Relaxed crystal structures

Y3SiN (Cmcm), relaxed in r2SCAN:
{"group": "Cmcm", "cell": {"a": 3.668, "b": 12.237, "c": 9.297}, "sites": [["Y", "4c", 0, 0.0569, 0.25], ["Y", "8f", 0, 0.3722, 0.0524], ["Si", "4c", 0, 0.7454, 0.25], ["N", "4a", 0, 0, 0]]}
